Crystal record: TaRhAl (Imma)

This crystal was derived from TiCuAl (Imma; itself a constructed crystal) by replacing Ti by Ta, then replacing Cu by Rh.

r2SCAN: meta-GGA DFT, gave the structure
HSE06: hybrid DFT, relaxed for itself
PBEsol: plane-wave DFT, relaxed for itself
MACE-MPA-0: machine-learned potential, relaxed for itself

Computing times, on virtual CPUs of a shared AMD EPYC server
Method | k-points | One run
r2SCAN | 11×11×11 | 69 s on 1 CPU
PBEsol | 11×11×11 | 56 s on 1 CPU
r2SCAN (second run) | 11×11×11 | 44 s on 1 CPU
HSE06 | 9×9×9 | 42 s on 8 CPUs
MACE-MPA-0 | n/a | under 1 s on 1 CPU
PBEsol+DMFT (w2dynamics) | 10×10×10 | not given
One run is the wall time to compute the 6-atom cell from scratch, at fixed geometry with those k-points, plus any analysis of its bands, orbitals and charges, which differs between methods. DMFT's k-points and times are for primitive cells, which can have fewer atoms, and one run covers its bands and all the iterations of its loop.

HSE06 tends to make a metal's bands too wide and its moments too large, so a GGA is often nearer to measurement. The density of states is a broadened average over interpolated bands, and can be 20% or more from the value at the Fermi level itself.

Orthorhombic, Imma (No. 74), with a = 5.056 Å, b = 5.207 Å, c = 6.892 Å
Al 4d (1/4, 1/4, 3/4)
Ta 4e (0, 1/4, 0.127)
Rh 4b (0, 0, 1/2)

Property | Method and value
Formation energy (eV/atom) | r2SCAN gives −0.612, HSE06 gives −0.697, PBEsol gives −0.555, MACE-MPA-0 gives −0.574
Volume per atom (Å³) | r2SCAN gives 15.12, HSE06 gives 15.04, PBEsol gives 14.94, MACE-MPA-0 gives 15.37
Bulk modulus (GPa) | PBEsol gives 219, MACE-MPA-0 gives 224
Density of states at E_F (states/eV per atom) | r2SCAN gives 0.91, HSE06 gives 0.69, PBEsol gives 0.98
Shear modulus (GPa) | PBEsol gives 98, MACE-MPA-0 gives 95
Debye temperature from elasticity (K) | PBEsol gives 395, MACE-MPA-0 gives 390
Highest phonon at Γ (cm⁻¹) | r2SCAN gives 521, HSE06 gives 512, PBEsol gives 524, MACE-MPA-0 gives 448

It has no band gap in r2SCAN, and the states at the Fermi level are mainly Ta d and Rh d. It has none in HSE06 either. Dynamical mean-field theory (PBEsol+DMFT in w2dynamics; U = 4.5 eV and J = 0.67 eV on Rh d) describes the paramagnet at 600 K. Such results depend on U and J. The paramagnet is a Fermi liquid. It has a mass enhancement of 1.0 and no large unscreened d moment.

At 0 K, r2SCAN finds no imaginary vibration at the zone centre, though HSE06 finds it unstable, with imaginary vibration at the zone centre (down to 47i cm⁻¹).